Relaxed structures from a DFT study of these cases:
- Al on Ga's site near the interface of amorphous SiO2 on amorphous InGaZnO4 (model 2)
- Al on Ga's site with added H near the interface of amorphous SiO2 on amorphous InGaZnO4 (model 2)

They can include metastable forms and reference structures, such as a clean host or a free molecule. Learned potentials proposed many of the starting structures, and made any amorphous part.

A periodic cell (AlGa19HIn20O150Si35Zn20, net moment 1 μB), relaxed in r2SCAN:
246
Lattice="11 0 0 0 11 0 0 0 26.7144" pbc="T T T"
O 6.983 1.446 0.141
In 8.41 5.792 0.106
O 3.513 9.035 0.146
In 10.983 9.017 0.058
Zn 9.019 1.143 0.225
O 7.247 3.95 0.536
Zn 10.723 3.498 0.611
O 6.708 6.906 0.743
O 6.787 9.482 0.902
Zn 5.894 0.176 0.981
O 9.733 10.527 0.988
Ga 2.538 10.503 1.091
Zn 2.654 7.547 1.238
O 9.715 7.778 1.274
Zn 2.347 2.541 1.712
O 3.953 6.228 1.686
O 4.22 0.038 1.781
O 9.534 2.388 1.782
O 1.424 9.165 1.803
O 1.016 4.061 2.006
O 1.61 0.837 2.134
O 9.074 5.311 2.109
In 8.481 9.214 2.26
Zn 10.553 0.715 2.439
Zn 10.693 6.547 2.361
In 7.894 3.425 2.582
In 5.716 6.647 2.59
O 1.476 6.823 2.94
O 3.527 3.31 2.955
In 2.832 5.23 3.18
O 6.606 1.98 3.347
Ga 4.558 10.245 3.448
O 7.466 7.627 3.455
Ga 1.61 8.583 3.629
O 8.946 10.792 3.552
O 6.745 5.054 3.656
O 3.518 8.743 3.686
O 6.361 10.175 3.74
In 0.06 3.615 3.796
Ga 8.483 5.969 3.849
Zn 4.822 2.385 3.991
Zn 1.919 0.808 4.208
O 0.182 1.641 4.254
Ga 7.362 0.649 4.418
O 9.138 4.05 4.415
O 4.428 6.244 4.421
O 10.055 6.726 4.445
O 3.846 0.621 4.46
O 0.911 10.014 4.613
Zn 10.113 0.118 5.146
O 1.556 4.629 5.08
Zn 6.871 8.672 5.095
Ga 5.727 5.136 5.336
Ga 3.697 7.707 5.435
O 1.777 7.782 5.541
O 4.592 3.619 5.588
O 8.626 1.318 5.65
O 5.002 9.02 5.933
Ga 2.787 3.61 6.118
In 0.254 6.315 6.122
O 6.642 6.735 6.137
O 8.258 9.53 6.15
O 6.164 0.932 6.219
O 2.424 1.784 6.341
In 9.053 3.217 6.415
O 7.047 4.225 6.447
In 4.26 0.092 6.486
Ga 1.084 9.475 6.46
O 10.994 10.973 6.942
O 3.958 6.695 7.036
Zn 6.15 2.651 7.227
O 9.533 5.271 7.173
Zn 7.846 0.342 7.276
Ga 7.714 5.775 7.321
O 2.678 9.887 7.274
Ga 0.923 1.467 7.435
O 10.911 2.998 7.426
Zn 5.531 7.802 7.446
O 10.862 8.312 7.458
Ga 9.041 8.795 7.598
O 2.845 4.114 7.882
O 8.058 2.239 8.118
O 1.07 6.101 8.205
Ga 2.97 5.947 8.363
O 8.23 7.304 8.394
O 4.406 0.617 8.582
Zn 0.005 4.496 8.647
Zn 3.381 2.478 8.79
O 8.368 10.073 8.812
O 5.505 3.016 8.984
O 1.693 1.483 9.132
O 6.718 5.407 9.109
O 5.427 8.697 9.077
Ga 0.697 7.86 9.226
In 3.544 9.722 9.182
H 6.399 6.298 9.323
O 2.594 7.779 9.558
Ga 8.546 2.669 9.81
Ga 8.841 6.231 9.848
O 4.093 5.711 9.858
O 0.544 9.634 10.011
Zn 9.837 10.56 10.023
Al 5.289 4.396 10.091
O 9.373 4.422 10.11
O 9.922 1.507 10.196
O 10.399 7.135 10.297
In 7.036 8.978 10.339
In 5.255 1.309 10.42
Ga 0.64 2.015 10.514
O 3.93 3.076 10.761
O 0.966 3.845 10.822
O 7.327 2.147 11.121
Ga 3.679 7.107 11.131
O 3.525 10.697 11.065
O 7.892 7.117 11.163
O 6.101 10.62 11.358
Ga 2.647 4 11.649
O 8.745 9.758 11.555
O 5.9 4.739 11.733
In 1.585 10.162 11.74
O 5.299 7.863 11.864
Zn 10.529 4.692 11.957
O 0.941 1.151 12.093
O 2.919 5.75 12.271
In 9.661 7.981 12.301
O 2.715 8.331 12.272
In 7.651 0.425 12.463
Zn 6.89 3.399 12.685
In 6.678 6.402 12.753
In 4.416 9.67 12.761
O 10.764 6.319 12.885
Zn 1.464 7.081 13.175
O 0.318 9.088 13.311
O 2.584 3.421 13.392
O 6.19 1.835 13.512
O 8.072 4.739 13.533
O 10.329 3.474 13.619
O 8.143 7.587 13.832
O 2.438 10.542 13.806
O 9.017 0.761 13.866
In 0.944 2.112 13.904
O 5.599 10.476 14.23
In 3.457 5.08 14.267
O 5.279 6.221 14.411
Si 1.149 9.882 14.496
Si 9.16 4.105 14.588
Si 5.612 0.995 14.783
O 0.175 0.086 15.029
O 2.166 6.514 15.087
Si 9.531 0.002 15.163
O 4.154 1.551 15.238
O 8.959 9.513 15.319
O 8.289 3.035 15.444
Si 8.161 8.12 15.36
O 4.031 8.241 15.617
O 1.645 2.518 15.735
Si 5.301 7.239 15.708
O 9.841 5.024 15.759
O 6.602 8.153 15.816
O 1.452 8.936 15.762
O 6.59 1.162 16.08
Si 3.167 2.429 16.148
Si 2.526 7.775 16.059
O 3.885 3.997 16.161
O 9.181 0.794 16.518
Si 7.981 1.871 16.516
O 8.882 7.259 16.503
O 5.099 6.23 16.962
Si 9.393 5.851 17.084
Si 4.652 4.757 17.437
O 2.553 7.522 17.639
O 3.17 1.956 17.677
O 5.913 3.897 17.88
O 8.219 5.096 17.905
O 7.983 2.447 18.022
O 10.555 6.17 18.164
O 0.75 0.785 18.407
Si 7.399 3.856 18.531
O 3.626 4.845 18.654
Si 2.018 1.776 18.791
Si 2.573 7.924 19.207
O 1.394 3.192 19.259
O 9.87 9.775 19.254
O 2.99 9.461 19.468
Si 10.854 0.055 19.562
Si 10.851 6.55 19.72
O 1.122 7.538 19.782
O 2.89 1.089 19.974
O 3.64 7.047 20.027
O 7.377 3.894 20.14
Si 3.79 5.455 20.157
O 9.921 1.139 20.347
O 9.679 7.427 20.437
O 0.122 5.15 20.511
Si 2.557 10.613 20.535
Si 9.285 8.993 20.601
O 0.959 10.516 20.633
Si 1.253 3.991 20.662
O 5.252 5.239 20.73
O 2.649 4.737 21.037
O 7.692 9.056 20.957
Si 6.487 4.451 21.38
Si 9.386 0.595 21.789
O 0.979 2.861 21.783
O 9.817 9.983 21.831
O 7.764 0.545 21.883
O 3.19 10.496 21.987
O 5.863 3.235 22.239
Si 7.235 10.019 22.215
O 7.322 5.473 22.276
O 5.644 9.879 22.309
O 10.029 1.52 22.941
Si 4.401 10.611 23.027
Si 0.455 2.263 23.183
O 4.886 1.1 23.404
O 9.609 4.988 23.407
O 8.8 7.408 23.365
Si 8.251 5.883 23.533
Si 5.311 2.634 23.616
O 7.839 9.742 23.703
O 1.379 1.212 24.02
O 3.954 3.368 24.177
O 0.467 3.479 24.228
O 0.93 6.005 24.279
Si 8.862 8.672 24.379
O 3.886 9.909 24.376
Si 10.769 4.893 24.503
O 6.468 2.839 24.746
O 3.207 7.345 24.797
O 10.304 9.169 24.83
O 7.558 5.644 24.942
Si 2.048 6.371 25.391
O 5.574 8.311 25.45
Si 3.993 8.65 25.373
Si 1.207 1.258 25.649
Si 3.463 3.522 25.71
O 8.151 8.198 25.787
O 2.749 4.956 25.909
O 10.231 4.902 26.053
O 10.787 1.82 26.19
O 2.383 2.355 26.241
O 1.535 10.797 26.249
Si 6.374 2.913 26.369
Si 6.73 8.251 26.547
O 1.295 7.143 26.594
O 4.764 3.18 26.66

A periodic cell (AlGa19HIn20O150Si35Zn20, charge +1), relaxed in r2SCAN:
246
Lattice="11 0 0 0 11 0 0 0 26.7144" pbc="T T T"
In 8.408 5.795 0.08
In 0.012 9.046 0.057
Zn 9.04 1.176 0.234
O 7.003 1.466 0.158
O 3.541 9.062 0.16
O 7.26 3.966 0.538
Zn 10.747 3.533 0.607
O 6.723 6.917 0.752
Zn 5.902 0.177 0.947
O 6.81 9.492 0.913
O 9.762 10.559 0.984
Ga 2.562 10.53 1.104
Zn 2.676 7.571 1.24
O 9.759 7.825 1.3
Zn 2.377 2.568 1.72
O 3.967 6.255 1.712
O 4.248 0.067 1.792
O 9.565 2.433 1.807
O 1.472 9.185 1.83
O 1.037 4.094 2.015
O 9.088 5.349 2.1
O 1.644 0.864 2.159
In 8.512 9.237 2.256
Zn 10.592 0.736 2.428
Zn 10.728 6.571 2.352
In 7.903 3.464 2.576
In 5.732 6.682 2.599
O 3.521 3.325 3.011
O 1.499 6.846 2.969
In 2.844 5.254 3.2
O 6.617 2.022 3.356
O 7.476 7.662 3.462
Ga 4.578 10.293 3.46
O 8.962 10.836 3.519
Ga 1.667 8.602 3.65
O 6.76 5.088 3.655
In 0.053 3.605 3.771
Ga 8.502 6.011 3.833
O 3.573 8.778 3.756
O 6.368 10.203 3.799
Zn 4.84 2.407 4.036
Zn 1.937 0.841 4.246
O 0.179 1.644 4.259
Ga 7.403 0.678 4.373
O 9.156 4.099 4.412
O 4.441 6.275 4.446
O 10.071 6.764 4.443
O 3.873 0.643 4.501
O 0.949 10.025 4.631
Zn 10.104 0.113 5.141
O 1.536 4.641 5.088
Zn 6.869 8.686 5.13
Ga 5.736 5.163 5.333
Ga 3.746 7.731 5.495
O 8.628 1.371 5.624
O 4.58 3.655 5.618
O 1.824 7.79 5.569
O 8.324 9.601 6.04
Ga 2.767 3.604 6.115
In 0.274 6.332 6.098
O 6.638 6.777 6.149
O 5.047 9.025 6.072
O 6.145 1.025 6.282
O 2.375 1.786 6.299
In 9.01 3.28 6.399
O 7.036 4.267 6.431
In 4.29 0.106 6.531
Ga 1.125 9.494 6.466
O 10.99 10.97 6.934
O 3.978 6.682 7.086
Zn 7.838 0.456 7.231
O 9.528 5.359 7.17
Zn 6.105 2.748 7.296
Ga 7.713 5.84 7.334
O 2.707 9.889 7.316
Ga 0.877 1.502 7.406
O 10.867 3.036 7.398
O 10.892 8.312 7.418
Ga 9.106 8.876 7.481
Zn 5.553 7.748 7.578
O 2.799 4.073 7.886
O 8.021 2.325 8.126
O 1.063 6.084 8.187
Ga 2.963 5.885 8.361
O 8.188 7.526 8.374
O 4.451 0.603 8.642
Zn 10.917 4.535 8.635
O 8.487 10.231 8.674
Zn 3.344 2.481 8.874
O 1.659 1.422 9.08
O 5.411 3.161 9.062
O 7.064 5.386 9.075
Ga 0.634 7.795 9.199
In 3.556 9.71 9.217
O 5.423 8.599 9.268
O 2.538 7.723 9.593
Ga 8.595 2.72 9.8
Ga 8.648 6.223 9.822
Al 5.629 4.711 9.898
O 4.112 5.667 9.854
Zn 9.948 10.653 9.929
O 0.539 9.569 9.974
O 9.979 1.561 10.133
O 9.428 4.432 10.143
In 7.289 9.116 10.057
O 10.283 7.092 10.229
In 5.342 1.383 10.427
Ga 0.711 1.998 10.517
O 3.653 2.545 10.86
O 1.027 3.802 10.865
H 5.388 8.042 10.906
O 7.381 2.14 11.1
Ga 3.429 6.974 11.138
O 3.46 10.493 11.132
O 7.803 7.225 11.161
O 6.162 10.594 11.194
O 8.842 9.802 11.441
O 5.968 4.733 11.644
Ga 2.729 3.833 11.679
In 1.497 10.083 11.74
O 5.114 7.751 11.815
Zn 10.555 4.665 11.904
O 0.88 1.078 12.095
In 9.626 7.972 12.226
O 2.875 5.606 12.276
In 7.627 0.359 12.414
O 2.606 8.199 12.376
Zn 6.913 3.365 12.642
In 6.738 6.339 12.756
O 10.688 6.295 12.852
In 4.222 9.616 12.89
Zn 1.353 7.003 13.296
O 0.234 9.072 13.303
O 6.139 1.819 13.436
O 2.624 3.338 13.451
O 8.061 4.71 13.53
O 10.328 3.451 13.604
O 8.127 7.592 13.804
O 2.381 10.48 13.831
O 8.935 0.699 13.861
In 0.931 2.076 13.896
O 5.589 10.456 14.138
In 3.43 5.035 14.287
O 5.24 6.241 14.31
Si 1.069 9.838 14.501
Si 9.169 4.084 14.581
Si 5.588 0.979 14.72
O 0.124 0.061 15.019
O 2.133 6.448 15.128
O 4.129 1.488 15.216
Si 9.48 10.969 15.162
Si 8.125 8.095 15.346
O 8.945 9.471 15.346
O 8.29 3.021 15.436
O 3.973 8.231 15.508
Si 5.258 7.235 15.632
O 1.622 2.446 15.74
O 9.853 5.015 15.739
O 1.371 8.86 15.741
O 6.549 8.157 15.751
O 6.577 1.139 16.004
Si 3.152 2.377 16.134
O 3.878 3.948 16.144
Si 2.495 7.751 16.052
O 9.148 0.771 16.51
Si 7.95 1.849 16.494
O 8.786 7.193 16.487
O 5.038 6.211 16.861
Si 9.389 5.825 17.076
Si 4.633 4.745 17.41
O 2.602 7.561 17.629
O 3.175 1.932 17.671
O 5.916 3.93 17.855
O 8.265 5.027 17.916
O 7.914 2.397 18.006
O 10.552 6.208 18.133
O 0.756 0.78 18.412
Si 7.389 3.824 18.529
O 3.62 4.862 18.631
Si 2.023 1.77 18.794
O 1.405 3.191 19.25
Si 2.592 7.941 19.208
O 9.872 9.782 19.264
O 3.008 9.474 19.477
Si 10.862 0.056 19.575
Si 10.857 6.564 19.698
O 1.133 7.547 19.749
O 2.896 1.097 19.983
O 3.654 7.053 20.018
O 7.364 3.858 20.135
Si 3.797 5.46 20.143
O 9.935 1.145 20.36
O 9.693 7.434 20.434
O 0.131 5.159 20.476
Si 2.567 10.621 20.547
Si 1.259 3.999 20.649
Si 9.293 8.998 20.613
O 0.97 10.514 20.64
O 5.263 5.236 20.704
O 2.657 4.744 21.021
O 7.702 9.06 20.976
Si 6.491 4.451 21.372
Si 9.402 0.601 21.804
O 0.983 2.882 21.785
O 9.829 9.988 21.843
O 7.78 0.552 21.904
O 3.199 10.504 21.999
O 7.345 5.477 22.248
Si 7.248 10.027 22.233
O 5.861 3.256 22.252
O 5.656 9.893 22.327
O 10.05 1.526 22.954
Si 4.41 10.626 23.036
Si 0.471 2.281 23.187
O 4.884 1.119 23.412
O 9.626 5.003 23.403
O 8.81 7.415 23.366
Si 8.261 5.888 23.516
Si 5.313 2.65 23.625
O 7.849 9.746 23.723
O 1.398 1.236 24.036
O 3.961 3.388 24.194
O 0.482 3.498 24.236
O 0.947 6.026 24.29
Si 8.878 8.674 24.385
O 3.898 9.93 24.391
Si 10.784 4.913 24.5
O 6.471 2.845 24.756
O 3.225 7.363 24.82
O 10.32 9.173 24.837
O 7.556 5.643 24.92
Si 2.062 6.391 25.404
Si 4.013 8.672 25.383
O 5.595 8.334 25.46
Si 1.223 1.282 25.661
Si 3.476 3.544 25.726
O 8.176 8.186 25.8
O 2.759 4.977 25.933
O 10.241 4.928 26.052
O 10.805 1.849 26.209
O 2.397 2.377 26.266
O 1.547 10.821 26.269
Si 6.383 2.927 26.376
O 1.31 7.165 26.611
Si 6.751 8.26 26.553
O 4.776 3.198 26.681

A periodic cell (AlGa19HIn20O150Si35Zn20, charge +1), relaxed in r2SCAN:
246
Lattice="11 0 0 0 11 0 0 0 26.7144" pbc="T T T"
In 0.005 9.034 0.047
In 8.412 5.782 0.079
Zn 9.036 1.165 0.244
O 6.997 1.455 0.19
O 3.543 9.049 0.161
O 7.254 3.955 0.547
Zn 10.747 3.518 0.599
O 6.724 6.903 0.746
O 6.804 9.477 0.909
Zn 5.894 0.157 0.966
O 9.761 10.55 0.995
Ga 2.56 10.513 1.107
Zn 2.672 7.551 1.222
O 9.746 7.81 1.283
Zn 2.383 2.54 1.711
O 3.964 6.228 1.685
O 4.24 0.054 1.812
O 9.568 2.424 1.814
O 1.449 9.17 1.801
O 1.047 4.073 2
O 9.092 5.332 2.096
O 1.651 0.842 2.175
In 8.507 9.227 2.247
Zn 10.718 6.559 2.336
Zn 10.602 0.719 2.43
In 7.896 3.442 2.581
In 5.727 6.654 2.583
O 1.493 6.829 2.937
O 3.507 3.292 3.025
In 2.833 5.228 3.162
O 6.609 2.021 3.402
O 7.472 7.648 3.449
Ga 4.567 10.273 3.479
O 8.941 10.814 3.533
O 6.761 5.072 3.649
Ga 1.631 8.592 3.611
In 0.045 3.598 3.75
O 3.538 8.759 3.712
Ga 8.5 5.998 3.827
O 6.364 10.198 3.797
Zn 4.819 2.381 4.067
O 0.171 1.64 4.25
Zn 1.948 0.86 4.275
Ga 7.394 0.667 4.407
O 9.153 4.09 4.409
O 4.44 6.245 4.412
O 10.061 6.772 4.428
O 3.881 0.605 4.56
O 0.904 10.019 4.582
Zn 10.099 0.113 5.122
O 1.516 4.661 5.066
Zn 6.912 8.676 5.104
Ga 5.739 5.137 5.326
Ga 3.709 7.698 5.427
O 1.789 7.787 5.531
O 8.639 1.355 5.644
O 4.57 3.653 5.627
O 5.038 8.981 5.967
Ga 2.757 3.659 6.109
In 0.256 6.314 6.083
O 6.661 6.737 6.125
O 8.302 9.583 6.122
O 2.312 1.86 6.245
O 6.195 0.969 6.326
In 9.001 3.273 6.396
O 7.027 4.235 6.442
Ga 1.074 9.476 6.397
In 4.395 10.979 6.559
O 10.987 10.981 6.923
O 3.957 6.669 7.024
O 9.534 5.335 7.138
O 2.664 9.903 7.227
Zn 7.907 0.406 7.286
Ga 0.842 1.545 7.326
Zn 6.14 2.703 7.324
Ga 7.725 5.813 7.345
O 10.836 3.043 7.437
Zn 5.531 7.715 7.452
O 10.902 8.344 7.451
Ga 9.093 8.844 7.563
O 2.772 4.147 7.885
O 8.047 2.287 8.143
O 1.043 6.093 8.146
Ga 2.971 5.981 8.395
O 8.209 7.447 8.379
O 4.319 0.752 8.588
Zn 10.953 4.544 8.645
Zn 3.407 2.628 8.835
O 8.478 10.15 8.795
O 5.588 8.83 8.977
O 1.637 1.395 9.051
O 5.455 3.156 9.088
O 7.156 5.314 9.097
Ga 0.705 7.772 9.199
In 2.684 10.481 9.185
O 2.568 7.631 9.57
H 4.851 8.618 9.562
Ga 8.616 2.714 9.812
O 4.248 5.731 9.789
Ga 8.727 6.213 9.824
Al 5.698 4.713 9.908
O 0.725 9.683 9.969
Zn 9.947 10.605 10.017
O 9.994 1.538 10.156
O 9.491 4.427 10.153
O 10.318 7.203 10.236
In 7.24 9.001 10.257
In 5.301 1.364 10.429
Ga 0.713 2.003 10.545
O 3.615 2.564 10.822
O 1.051 3.803 10.841
O 7.386 2.138 11.101
Ga 3.625 7.041 11.121
O 3.449 10.603 11.094
O 7.901 7.16 11.198
O 6.146 10.6 11.254
O 8.86 9.779 11.53
Ga 2.752 3.882 11.673
O 5.967 4.735 11.659
O 5.269 7.838 11.751
Zn 10.58 4.643 11.934
In 1.56 10.067 11.925
O 0.9 1.077 12.112
O 2.99 5.649 12.241
In 9.655 7.934 12.317
O 2.707 8.245 12.337
In 7.646 0.404 12.442
Zn 6.93 3.394 12.656
In 6.656 6.408 12.738
In 4.454 9.598 12.685
O 10.793 6.285 12.835
Zn 1.46 7.033 13.246
O 6.152 1.836 13.435
O 2.592 3.391 13.438
O 0.293 9.021 13.402
O 8.076 4.735 13.524
O 10.33 3.45 13.608
O 8.125 7.574 13.83
O 8.988 0.719 13.865
In 0.939 2.082 13.914
O 2.403 10.48 13.902
O 5.605 10.472 14.132
In 3.444 5.056 14.294
O 5.247 6.24 14.372
Si 9.162 4.091 14.58
Si 1.111 9.838 14.604
Si 5.587 0.989 14.716
O 0.134 0.057 15.07
O 2.152 6.485 15.117
O 4.131 1.522 15.198
Si 9.49 10.973 15.176
O 8.939 9.479 15.332
O 8.286 3.019 15.428
Si 8.134 8.094 15.367
O 3.998 8.229 15.626
O 1.629 2.471 15.747
O 9.847 5.012 15.746
Si 5.274 7.232 15.696
O 6.569 8.152 15.794
O 1.403 8.883 15.858
O 6.568 1.154 16.007
Si 3.159 2.39 16.139
Si 2.513 7.742 16.108
O 3.877 3.961 16.162
O 9.133 0.769 16.52
Si 7.945 1.856 16.495
O 8.834 7.215 16.502
O 5.085 6.196 16.923
Si 9.388 5.822 17.083
Si 4.637 4.735 17.44
O 3.175 1.912 17.666
O 2.582 7.469 17.678
O 5.901 3.89 17.889
O 8.231 5.045 17.901
O 7.932 2.409 18.006
O 10.548 6.166 18.155
O 0.753 0.751 18.408
Si 7.389 3.825 18.535
O 3.614 4.842 18.654
Si 2.023 1.741 18.788
Si 2.578 7.894 19.244
O 1.402 3.159 19.251
O 9.871 9.75 19.264
O 2.997 9.431 19.489
Si 10.857 0.028 19.57
Si 10.846 6.529 19.72
O 1.117 7.517 19.792
O 2.898 1.061 19.971
O 7.385 3.863 20.142
O 3.636 7.019 20.073
Si 3.789 5.425 20.169
O 9.926 1.116 20.354
O 9.674 7.401 20.441
O 0.123 5.12 20.493
Si 2.56 10.592 20.546
Si 9.284 8.968 20.61
O 0.963 10.494 20.642
Si 1.252 3.96 20.653
O 5.255 5.197 20.724
O 2.649 4.696 21.041
O 7.692 9.036 20.969
Si 6.502 4.435 21.38
Si 9.393 0.573 21.797
O 0.973 2.836 21.781
O 9.818 9.959 21.841
O 7.77 0.529 21.893
O 3.188 10.49 22.002
Si 7.235 10.005 22.222
O 5.895 3.231 22.266
O 7.338 5.478 22.254
O 5.644 9.872 22.318
O 10.037 1.494 22.953
Si 4.404 10.61 23.033
Si 0.458 2.248 23.185
O 4.888 1.099 23.409
O 9.62 4.984 23.399
O 8.821 7.402 23.37
Si 8.261 5.879 23.518
Si 5.326 2.626 23.63
O 7.833 9.727 23.714
O 1.389 1.21 24.037
O 3.973 3.37 24.194
O 0.471 3.471 24.228
O 0.946 6.001 24.277
Si 8.873 8.669 24.379
O 3.895 9.918 24.392
Si 10.781 4.891 24.491
O 6.475 2.814 24.773
O 3.22 7.351 24.815
O 10.31 9.183 24.832
O 7.557 5.632 24.923
Si 2.058 6.373 25.392
Si 4.009 8.658 25.381
O 5.59 8.315 25.457
Si 1.22 1.266 25.661
Si 3.476 3.529 25.722
O 8.173 8.181 25.794
O 2.757 4.96 25.922
O 10.241 4.911 26.045
O 10.803 1.831 26.214
O 2.397 2.361 26.261
O 1.547 10.808 26.274
Si 6.378 2.91 26.39
Si 6.749 8.246 26.547
O 1.302 7.147 26.596
O 4.77 3.186 26.688

A periodic cell (AlGa19HIn20O150Si35Zn20, charge +1), relaxed in r2SCAN:
246
Lattice="11 0 0 0 11 0 0 0 26.7144" pbc="T T T"
In 8.394 5.775 0.092
In 10.981 9.025 0.066
Zn 9.018 1.155 0.235
O 6.981 1.446 0.17
O 3.519 9.041 0.161
Zn 10.728 3.506 0.609
O 7.244 3.943 0.551
O 6.706 6.894 0.755
Zn 5.876 0.151 0.947
O 6.782 9.468 0.913
O 9.728 10.54 1.002
Ga 2.538 10.506 1.097
Zn 2.657 7.553 1.24
O 9.725 7.803 1.307
Zn 2.354 2.546 1.701
O 3.949 6.23 1.702
O 4.22 0.046 1.79
O 9.553 2.405 1.815
O 1.43 9.169 1.818
O 1.021 4.078 2.011
O 1.611 0.844 2.147
O 9.074 5.321 2.114
Zn 10.703 6.544 2.344
In 8.478 9.226 2.266
Zn 10.56 0.714 2.442
In 7.895 3.432 2.59
In 5.717 6.645 2.596
O 3.493 3.3 2.999
O 1.47 6.824 2.961
In 2.823 5.231 3.183
O 6.61 2.003 3.386
O 7.461 7.634 3.466
Ga 4.558 10.252 3.453
Ga 1.61 8.586 3.634
O 8.945 10.796 3.567
O 6.751 5.061 3.667
O 3.518 8.749 3.706
In 0.048 3.6 3.774
Ga 8.488 5.982 3.847
O 6.359 10.183 3.756
Zn 4.819 2.389 4.005
Zn 1.924 0.809 4.2
O 0.191 1.643 4.28
Ga 7.366 0.653 4.426
O 9.148 4.054 4.427
O 4.426 6.245 4.429
O 3.845 0.623 4.474
O 10.051 6.731 4.467
O 0.914 10.013 4.624
O 1.534 4.625 5.093
Zn 6.867 8.679 5.1
Zn 10.116 0.121 5.152
Ga 5.726 5.14 5.34
Ga 3.695 7.71 5.44
O 4.588 3.629 5.605
O 1.773 7.779 5.558
O 8.625 1.315 5.667
O 5.001 9.022 5.948
Ga 2.779 3.617 6.124
In 0.252 6.312 6.126
O 6.639 6.734 6.144
O 6.159 0.933 6.238
O 8.25 9.53 6.166
O 2.438 1.79 6.371
In 9.055 3.214 6.419
O 7.052 4.224 6.446
In 4.257 0.092 6.496
Ga 1.084 9.474 6.466
O 10.995 10.972 6.948
O 3.953 6.697 7.041
Zn 6.151 2.657 7.226
O 9.538 5.268 7.174
Zn 7.842 0.339 7.286
Ga 7.72 5.774 7.315
O 2.676 9.889 7.286
Ga 0.922 1.465 7.44
O 10.906 2.993 7.44
Zn 5.531 7.797 7.45
O 10.856 8.316 7.467
Ga 9.036 8.795 7.61
O 2.831 4.122 7.889
O 8.053 2.242 8.126
O 1.061 6.101 8.202
Ga 2.962 5.955 8.366
O 8.231 7.296 8.392
O 4.405 0.609 8.595
Zn 0.008 4.492 8.656
Zn 3.369 2.479 8.785
O 8.356 10.066 8.826
O 5.489 3.018 8.977
O 1.689 1.479 9.139
O 6.722 5.4 9.104
O 5.423 8.685 9.082
Ga 0.683 7.861 9.23
In 3.546 9.715 9.189
H 6.402 6.289 9.32
O 2.58 7.78 9.556
Ga 8.537 2.663 9.82
O 4.089 5.716 9.858
Ga 8.83 6.224 9.851
O 0.514 9.629 10.025
Al 5.283 4.398 10.087
O 9.366 4.418 10.108
Zn 9.809 10.562 10.052
O 9.916 1.507 10.201
O 10.389 7.124 10.294
In 5.255 1.32 10.415
In 7.017 8.971 10.356
Ga 0.636 2.009 10.52
O 3.926 3.07 10.76
O 0.962 3.842 10.816
O 7.309 2.138 11.12
Ga 3.673 7.097 11.14
O 3.508 10.678 11.068
O 7.879 7.111 11.159
O 6.078 10.628 11.338
O 8.71 9.749 11.568
Ga 2.641 3.989 11.655
O 5.901 4.739 11.723
In 1.571 10.154 11.74
O 5.293 7.87 11.863
Zn 10.527 4.684 11.964
O 0.94 1.147 12.096
O 2.919 5.736 12.274
In 9.647 7.976 12.306
O 2.703 8.315 12.268
In 7.594 0.406 12.499
Zn 6.89 3.402 12.687
In 6.671 6.396 12.758
In 4.385 9.659 12.78
O 10.758 6.317 12.877
Zn 1.458 7.068 13.186
O 0.306 9.085 13.295
O 2.572 3.409 13.392
O 6.156 1.855 13.506
O 8.077 4.74 13.515
O 10.326 3.474 13.615
O 9.009 0.758 13.844
O 8.132 7.58 13.825
O 2.434 10.519 13.8
In 0.929 2.104 13.912
O 5.621 10.491 14.192
In 3.442 5.061 14.283
O 5.263 6.209 14.398
Si 1.136 9.871 14.489
Si 9.155 4.108 14.586
Si 5.598 1.003 14.781
O 0.164 0.083 15.008
Si 9.518 0.001 15.148
O 2.154 6.504 15.084
O 4.132 1.526 15.244
O 8.943 9.512 15.296
O 8.278 3.034 15.426
Si 8.148 8.118 15.355
O 4.015 8.236 15.588
O 1.634 2.511 15.736
Si 5.285 7.23 15.697
O 1.431 8.92 15.75
O 9.831 5.029 15.755
O 6.584 8.147 15.796
O 6.584 1.166 16.068
Si 2.515 7.77 16.056
Si 3.154 2.413 16.159
O 3.877 3.98 16.16
O 9.174 0.796 16.5
Si 7.975 1.875 16.509
O 8.87 7.26 16.497
O 5.076 6.222 16.946
Si 9.383 5.854 17.086
Si 4.642 4.749 17.439
O 2.554 7.529 17.634
O 3.154 1.944 17.686
O 5.908 3.894 17.87
O 8.207 5.097 17.899
O 7.981 2.45 18.012
O 10.542 6.175 18.164
O 0.738 0.781 18.422
Si 7.392 3.855 18.53
O 3.618 4.838 18.655
Si 2.006 1.769 18.808
Si 2.569 7.924 19.208
O 1.387 3.188 19.269
O 9.855 9.776 19.27
O 2.983 9.46 19.472
Si 10.845 0.051 19.58
Si 10.843 6.551 19.723
O 1.118 7.534 19.775
O 2.88 1.084 19.989
O 3.639 7.044 20.019
O 7.367 3.886 20.137
Si 3.783 5.452 20.159
O 9.915 1.136 20.369
O 9.675 7.426 20.447
O 0.112 5.149 20.511
Si 2.549 10.605 20.546
Si 9.277 8.99 20.617
O 0.951 10.506 20.645
Si 1.244 3.993 20.669
O 5.244 5.231 20.731
O 2.64 4.74 21.04
O 7.686 9.05 20.978
Si 6.483 4.449 21.38
Si 9.383 0.59 21.811
O 0.972 2.869 21.799
O 7.761 0.54 21.913
O 9.81 9.978 21.851
O 3.181 10.483 21.999
Si 7.229 10.013 22.235
O 5.868 3.241 22.256
O 7.326 5.477 22.265
O 5.638 9.877 22.329
O 10.029 1.515 22.962
Si 4.393 10.611 23.036
Si 0.452 2.265 23.194
O 4.868 1.105 23.407
O 9.603 4.976 23.416
O 8.808 7.397 23.381
Si 8.246 5.875 23.53
Si 5.306 2.633 23.624
O 7.827 9.726 23.726
O 1.38 1.216 24.037
O 3.953 3.374 24.193
O 0.465 3.477 24.25
O 0.923 6.008 24.294
Si 8.86 8.662 24.392
O 3.886 9.917 24.395
Si 10.764 4.891 24.509
O 6.458 2.823 24.765
O 3.198 7.349 24.817
O 10.297 9.173 24.848
O 7.54 5.63 24.934
Si 2.04 6.373 25.405
Si 3.991 8.653 25.382
O 5.571 8.304 25.463
Si 1.204 1.262 25.66
Si 3.461 3.528 25.722
O 8.156 8.173 25.805
O 2.742 4.958 25.93
O 10.223 4.907 26.064
O 10.785 1.823 26.213
O 2.381 2.359 26.263
O 1.528 10.8 26.265
Si 6.365 2.908 26.384
O 1.288 7.142 26.615
Si 6.73 8.236 26.554
O 4.758 3.183 26.683
